Relaxed structures: P63/mmc MnSb(10-10) on R-3m B13C2(01-12)

5 cells of MnSb(10-10) on 4 of B13C2(01-12), with [0001] along [2-1-10]; the film is strained by +0.5% and −2.1% in the plane and +0.9% along its normal. The learned potential PET-MAD placed the film on the substrate, for up to three pairs of terminations. DFT then relaxed up to 6 Å on each side of the interface, with the rest of the substrate held and the rest of the film rigid, and the same atoms of each slab alone.

The slab of R-3m B13C2(01-12) alone (156 B and 24 C atoms), relaxed in r2SCAN+rVV10:
180
Lattice="0 5.6441 0 -20.7179 0 0 0 0 24" pbc="T T F"
B -19.749 2.826 6.855
B -14.57 2.826 6.855
B -9.39 2.826 6.855
B -4.211 2.826 6.855
B -18.363 2.015 7.102
B -13.183 2.015 7.102
B -8.004 2.015 7.102
B -2.824 2.015 7.102
B -18.362 3.634 7.106
B -13.182 3.634 7.106
B -8.003 3.634 7.106
B -2.824 3.634 7.106
C -20.529 0.003 7.501
C -15.349 0.003 7.501
C -10.17 0.003 7.501
C -4.99 0.003 7.501
B -19.837 1.346 7.719
B -14.658 1.346 7.719
B -9.478 1.346 7.719
B -4.299 1.346 7.719
B -19.836 4.301 7.72
B -14.656 4.301 7.72
B -9.477 4.301 7.72
B -4.297 4.301 7.72
B -16.621 0.003 8.097
B -11.442 0.003 8.097
B -6.262 0.003 8.097
B -1.083 0.003 8.097
B -17.283 2.823 8.183
B -15.614 2.825 8.232
B -12.104 2.823 8.183
B -10.435 2.825 8.232
B -6.924 2.823 8.183
B -5.255 2.825 8.232
B -1.745 2.823 8.183
B -0.076 2.825 8.232
B -18.293 1.351 8.704
B -13.113 1.351 8.704
B -7.934 1.351 8.704
B -2.754 1.351 8.704
B -18.296 4.295 8.709
B -13.117 4.295 8.709
B -7.937 4.295 8.709
B -2.758 4.295 8.709
C -17.617 0.002 9.139
C -12.438 0.002 9.139
C -7.258 0.002 9.139
C -2.079 0.002 9.139
B -19.821 1.927 9.465
B -14.642 1.927 9.465
B -9.463 1.927 9.465
B -4.283 1.927 9.465
B -19.82 3.718 9.466
B -14.641 3.718 9.466
B -9.461 3.718 9.466
B -4.282 3.718 9.466
B -18.258 2.821 9.687
B -13.078 2.821 9.687
B -7.899 2.821 9.687
B -2.719 2.821 9.687
B -16.819 0.002 10.522
B -11.639 0.002 10.522
B -6.46 0.002 10.522
B -1.28 0.002 10.522
B -20.454 0.914 10.725
B -15.274 0.914 10.725
B -10.095 0.914 10.725
B -4.915 0.914 10.725
B -20.455 4.732 10.724
B -15.276 4.732 10.724
B -10.096 4.732 10.724
B -4.917 4.732 10.724
C -17.497 2.822 11.091
C -12.318 2.822 11.091
C -7.138 2.822 11.091
C -1.959 2.822 11.091
B -16.785 1.454 11.531
B -11.606 1.454 11.531
B -6.426 1.454 11.531
B -1.247 1.454 11.531
B -16.785 4.19 11.531
B -11.606 4.19 11.531
B -6.426 4.19 11.531
B -1.247 4.19 11.531
B -19.491 0 11.935
B -14.311 0 11.935
B -9.132 0 11.935
B -3.953 0 11.935
B -18.614 2.822 11.995
B -13.434 2.822 11.995
B -8.255 2.822 11.995
B -3.075 2.822 11.995
B -17.736 0 12.055
B -12.557 0 12.055
B -7.377 0 12.055
B -2.198 0 12.055
B -20.442 1.454 12.459
B -15.262 1.454 12.459
B -10.083 1.454 12.459
B -4.903 1.454 12.459
B -20.442 4.19 12.459
B -15.262 4.19 12.459
B -10.083 4.19 12.459
B -4.903 4.19 12.459
C -19.729 2.824 12.889
C -14.545 2.828 12.913
C -9.37 2.821 12.888
C -4.186 2.816 12.913
B -16.767 0.915 13.277
B -11.598 0.919 13.26
B -6.406 0.899 13.258
B -1.242 0.91 13.252
B -16.766 4.745 13.26
B -11.6 4.737 13.252
B -6.407 4.73 13.277
B -1.238 4.723 13.259
B -20.44 0.009 13.497
B -15.221 0.007 13.488
B -10.078 5.635 13.499
B -4.862 5.637 13.489
B -18.954 2.823 14.273
B -8.592 2.821 14.271
B -3.429 2.792 14.332
B -13.787 2.852 14.332
B -12.236 1.939 14.496
B -7.019 1.904 14.516
B -1.859 1.888 14.504
B -17.382 3.743 14.52
B -1.876 3.705 14.492
B -12.218 3.756 14.506
B -17.426 1.938 14.557
B -7.064 3.705 14.555
C -19.703 0.031 14.913
C -14.476 0.026 14.927
C -9.34 5.614 14.915
C -4.116 5.619 14.927
B -8.569 1.288 15.198
B -18.934 4.355 15.205
B -3.352 1.301 15.336
B -13.743 1.378 15.332
B -13.712 4.343 15.334
B -3.381 4.267 15.332
B -19.007 1.386 15.358
B -8.642 4.259 15.354
B -11.222 2.827 15.674
B -9.582 2.792 15.708
B -0.862 2.817 15.672
B -19.942 2.855 15.709
B -6.075 2.734 15.829
B -16.436 2.909 15.83
B -15.523 0.072 15.936
B -4.349 2.777 15.884
B -14.71 2.868 15.884
B -5.161 5.57 15.937
B -7.046 1.238 16.224
B -1.692 1.303 16.232
B -12.128 1.369 16.194
B -12.053 4.343 16.235
B -1.764 4.274 16.188
B -17.407 4.404 16.227
B -17.455 1.463 16.346
B -7.095 4.181 16.344
B -9.827 0.508 16.408
B -20.178 5.139 16.421
C -11.265 0.062 16.462
C -0.9 5.584 16.452
C -16.77 0.112 16.616
C -6.408 5.53 16.614
B -8.666 1.791 16.943
B -3.169 1.983 16.929
B -13.56 2.058 16.932
B -18.964 2.175 16.914
B -8.603 3.466 16.909
B -3.197 3.587 16.931
B -13.53 3.662 16.927
B -19.027 3.852 16.946
B -7.224 2.645 17.141
B -12.173 2.84 17.112
B -1.811 2.805 17.11
B -17.586 2.997 17.145

The strained slab of P63/mmc MnSb(10-10) alone (40 Mn and 40 Sb atoms), relaxed in r2SCAN+rVV10:
80
Lattice="0 5.6441 0 -20.7179 0 0 0 0 26.88" pbc="T T F"
Sb -17.641 5.643 6.901
Sb -13.498 5.643 6.901
Sb -9.354 5.643 6.901
Sb -5.21 5.643 6.901
Sb -1.067 5.643 6.901
Mn -19.713 1.361 8.109
Mn -15.569 1.361 8.109
Mn -11.426 1.361 8.109
Mn -7.282 1.361 8.109
Mn -3.139 1.361 8.109
Mn -19.713 4.281 8.109
Mn -15.569 4.281 8.109
Mn -11.426 4.281 8.109
Mn -7.282 4.281 8.109
Mn -3.139 4.281 8.109
Sb -17.641 2.821 9.192
Sb -13.498 2.821 9.192
Sb -9.354 2.821 9.192
Sb -5.211 2.821 9.192
Sb -1.067 2.821 9.192
Sb -19.713 5.643 10.529
Sb -15.57 5.643 10.529
Sb -11.426 5.643 10.529
Sb -7.282 5.643 10.529
Sb -3.139 5.643 10.529
Mn -17.641 1.42 11.641
Mn -13.498 1.42 11.641
Mn -9.354 1.42 11.641
Mn -5.211 1.42 11.641
Mn -1.067 1.42 11.641
Mn -17.641 4.222 11.641
Mn -13.498 4.222 11.641
Mn -9.354 4.222 11.641
Mn -5.211 4.222 11.641
Mn -1.067 4.222 11.641
Sb -19.713 2.821 12.839
Sb -15.57 2.821 12.839
Sb -11.426 2.821 12.839
Sb -7.282 2.821 12.839
Sb -3.139 2.821 12.839
Sb -17.641 5.643 14.041
Sb -13.498 5.643 14.041
Sb -9.354 5.643 14.041
Sb -5.211 5.643 14.041
Sb -1.067 5.643 14.041
Mn -19.713 1.41 15.242
Mn -15.57 1.41 15.242
Mn -11.426 1.41 15.242
Mn -7.282 1.41 15.242
Mn -3.139 1.41 15.242
Mn -19.713 4.232 15.242
Mn -15.57 4.232 15.242
Mn -11.426 4.232 15.242
Mn -7.282 4.232 15.242
Mn -3.139 4.232 15.242
Sb -17.641 2.821 16.443
Sb -13.498 2.821 16.443
Sb -9.354 2.821 16.443
Sb -5.211 2.821 16.443
Sb -1.067 2.821 16.443
Sb -19.713 5.643 17.644
Sb -15.57 5.643 17.644
Sb -11.426 5.643 17.644
Sb -7.282 5.643 17.644
Sb -3.139 5.643 17.644
Mn -17.641 1.41 18.846
Mn -13.498 1.41 18.846
Mn -9.354 1.41 18.846
Mn -5.211 1.41 18.846
Mn -1.067 1.41 18.846
Mn -17.641 4.232 18.846
Mn -13.498 4.232 18.846
Mn -9.354 4.232 18.846
Mn -5.211 4.232 18.846
Mn -1.067 4.232 18.846
Sb -19.713 2.821 20.047
Sb -15.57 2.821 20.047
Sb -11.426 2.821 20.047
Sb -7.282 2.821 20.047
Sb -3.139 2.821 20.047

The interface (156 B, 24 C, 40 Mn and 40 Sb atoms), relaxed in r2SCAN+rVV10:
260
Lattice="0 5.6441 0 -20.7179 0 0 0 0 38.4" pbc="T T F"
B -17.53 4.807 6.789
B -12.351 4.807 6.789
B -7.172 4.807 6.789
B -1.992 4.807 6.789
B -17.855 0.646 7.002
B -12.675 0.646 7.002
B -7.496 0.646 7.002
B -2.316 0.646 7.002
B -16.075 5.295 7.022
B -10.895 5.295 7.022
B -5.715 5.295 7.022
B -0.536 5.295 7.022
B -18.299 1.961 7.828
B -13.119 1.961 7.828
B -7.94 1.961 7.828
B -2.76 1.961 7.828
B -19.751 2.838 7.765
B -14.572 2.838 7.765
B -9.392 2.838 7.765
B -4.213 2.838 7.765
B -18.299 3.716 7.81
B -13.119 3.716 7.81
B -7.94 3.716 7.81
B -2.76 3.716 7.81
C -20.429 0.012 8.167
C -15.249 0.012 8.167
C -10.07 0.012 8.167
C -4.89 0.012 8.167
B -19.815 1.375 8.645
B -14.635 1.375 8.645
B -9.456 1.375 8.645
B -4.276 1.375 8.645
B -16.749 5.588 8.649
B -11.57 5.588 8.649
B -6.391 5.588 8.649
B -1.211 5.588 8.649
B -19.796 4.276 8.656
B -14.617 4.276 8.656
B -9.438 4.276 8.656
B -4.258 4.276 8.656
B -17.325 2.831 9.052
B -15.618 2.826 9.107
B -12.145 2.831 9.052
B -10.438 2.826 9.107
B -6.965 2.831 9.052
B -5.259 2.826 9.107
B -1.786 2.831 9.052
B -0.079 2.826 9.107
B -18.309 1.374 9.576
B -13.13 1.374 9.576
B -7.95 1.374 9.576
B -2.771 1.374 9.576
B -18.309 4.268 9.582
B -13.13 4.268 9.582
B -7.95 4.268 9.582
B -2.771 4.268 9.582
C -17.569 5.644 9.899
C -12.389 5.644 9.899
C -7.21 5.644 9.899
C -2.03 5.644 9.899
B -19.817 1.912 10.348
B -14.637 1.912 10.348
B -9.458 1.912 10.348
B -4.278 1.912 10.348
B -19.815 3.731 10.356
B -14.635 3.731 10.356
B -9.456 3.731 10.356
B -4.276 3.731 10.356
B -18.267 2.821 10.546
B -13.087 2.821 10.546
B -7.908 2.821 10.546
B -2.728 2.821 10.546
B -16.847 0 11.344
B -11.667 0 11.344
B -6.488 0 11.344
B -1.308 0 11.344
B -20.464 0.893 11.576
B -15.284 0.893 11.576
B -10.105 0.893 11.576
B -4.925 0.893 11.576
B -20.464 4.751 11.576
B -15.284 4.751 11.576
B -10.105 4.751 11.576
B -4.925 4.751 11.576
C -17.497 2.822 11.934
C -12.318 2.822 11.934
C -7.138 2.822 11.934
C -1.959 2.822 11.934
B -16.785 1.454 12.374
B -11.606 1.454 12.374
B -6.426 1.454 12.374
B -1.247 1.454 12.374
B -16.785 4.19 12.374
B -11.606 4.19 12.374
B -6.426 4.19 12.374
B -1.247 4.19 12.374
B -19.491 0 12.778
B -14.311 0 12.778
B -9.132 0 12.778
B -3.953 0 12.778
B -18.614 2.822 12.838
B -13.434 2.822 12.838
B -8.255 2.822 12.838
B -3.075 2.822 12.838
B -17.753 0.001 12.871
B -12.571 0.001 12.873
B -2.213 0 12.889
B -7.389 5.642 12.87
B -20.459 1.435 13.3
B -15.274 1.433 13.287
B -10.09 1.441 13.305
B -4.912 1.444 13.295
B -20.459 4.207 13.3
B -15.274 4.21 13.289
B -10.092 4.209 13.304
B -4.912 4.199 13.293
C -19.755 2.821 13.717
C -14.58 2.821 13.697
C -9.384 2.828 13.734
C -4.195 2.819 13.756
B -16.781 0.891 14.091
B -11.6 0.894 14.1
B -6.43 0.889 14.083
B -1.255 0.904 14.122
B -6.42 4.738 14.089
B -1.256 4.734 14.121
B -16.781 4.753 14.092
B -11.601 4.758 14.099
B -15.242 0.002 14.32
B -10.057 0.003 14.349
B -20.425 5.643 14.336
B -4.881 5.639 14.327
B -13.763 2.827 15.047
B -18.943 2.82 15.08
B -8.621 2.841 15.126
B -3.472 2.815 15.18
B -17.414 1.919 15.314
B -12.235 1.924 15.328
B -7.084 1.917 15.306
B -17.415 3.723 15.315
B -12.25 3.735 15.325
B -7.084 3.75 15.344
B -1.921 1.899 15.387
B -1.92 3.728 15.384
C -4.105 5.634 15.676
C -14.479 0.005 15.793
C -19.601 5.643 15.781
C -9.337 5.64 15.881
B -18.909 1.381 16.09
B -13.757 1.392 16.092
B -18.912 4.258 16.092
B -13.761 4.257 16.088
B -8.582 1.379 16.169
B -8.566 4.266 16.203
B -3.474 1.348 16.289
B -3.472 4.277 16.282
B -19.959 2.82 16.447
B -14.808 2.829 16.359
B -6.07 2.821 16.429
B -16.439 2.82 16.467
B -11.295 2.839 16.503
B -9.618 2.805 16.476
B -4.417 2.818 16.613
B -0.919 2.813 16.565
B -20.675 5.637 16.743
B -15.593 5.643 16.701
B -10.475 5.627 16.789
B -6.881 1.258 16.854
B -17.346 1.357 16.975
B -12.242 1.369 16.998
B -17.347 4.282 16.976
B -12.239 4.266 17.002
B -6.978 4.327 17.003
B -1.863 1.297 17.057
B -1.863 4.329 17.055
B -4.633 5.625 17.135
C -6.164 5.608 17.151
C -16.76 5.641 17.547
C -1.178 5.634 17.451
C -11.678 5.643 17.604
Sb -18.621 2.816 18.422
Sb -13.907 2.796 18.425
Mn -3.717 1.312 18.666
Sb -9.586 2.569 18.665
Sb -6.058 2.689 18.709
Mn -3.788 4.24 18.657
Sb -1.599 2.825 18.838
Mn -16.323 1.36 19.226
Mn -16.329 4.262 19.217
Mn -11.77 4.206 19.281
Mn -11.864 1.276 19.368
Mn -7.853 4.354 19.522
Mn -20.366 1.368 19.933
Mn -20.363 4.278 19.927
Mn -7.79 1.336 20.103
Sb -14.093 5.608 20.521
Sb -1.886 0 20.731
Sb -5.598 5.566 20.692
Sb -18.205 0 20.793
Sb -9.95 5.568 20.812
Sb -16.169 2.815 21.746
Sb -11.981 2.803 21.813
Sb -3.735 2.808 21.83
Sb -7.861 2.984 22.113
Sb -20.297 2.83 22.206
Mn -14.09 1.408 23.01
Mn -14.083 4.224 23.014
Mn -18.17 1.419 23.145
Mn -9.941 1.429 23.133
Mn -5.779 1.422 23.082
Mn -1.713 1.408 23.13
Mn -18.165 4.239 23.146
Mn -5.712 4.25 23.141
Mn -1.725 4.241 23.127
Mn -9.999 4.241 23.19
Sb -20.297 0.013 24.311
Sb -16.153 0.013 24.311
Sb -12.01 0.013 24.311
Sb -7.866 0.013 24.311
Sb -3.722 0.013 24.311
Sb -18.225 2.835 25.512
Sb -14.081 2.835 25.512
Sb -9.938 2.835 25.512
Sb -5.794 2.835 25.512
Sb -1.651 2.835 25.512
Mn -20.297 1.424 26.713
Mn -16.153 1.424 26.713
Mn -12.01 1.424 26.713
Mn -7.866 1.424 26.713
Mn -3.722 1.424 26.713
Mn -20.297 4.246 26.713
Mn -16.153 4.246 26.713
Mn -12.01 4.246 26.713
Mn -7.866 4.246 26.713
Mn -3.722 4.246 26.713
Sb -18.225 0.013 27.914
Sb -14.081 0.013 27.914
Sb -9.938 0.013 27.914
Sb -5.794 0.013 27.914
Sb -1.651 0.013 27.914
Sb -20.297 2.835 29.115
Sb -16.153 2.835 29.115
Sb -12.01 2.835 29.115
Sb -7.866 2.835 29.115
Sb -3.722 2.835 29.115
Mn -18.225 1.424 30.317
Mn -14.081 1.424 30.317
Mn -9.938 1.424 30.317
Mn -5.794 1.424 30.317
Mn -1.651 1.424 30.317
Mn -18.225 4.246 30.317
Mn -14.081 4.246 30.317
Mn -9.938 4.246 30.317
Mn -5.794 4.246 30.317
Mn -1.651 4.246 30.317
Sb -20.297 0.013 31.518
Sb -16.153 0.013 31.518
Sb -12.01 0.013 31.518
Sb -7.866 0.013 31.518
Sb -3.722 0.013 31.518
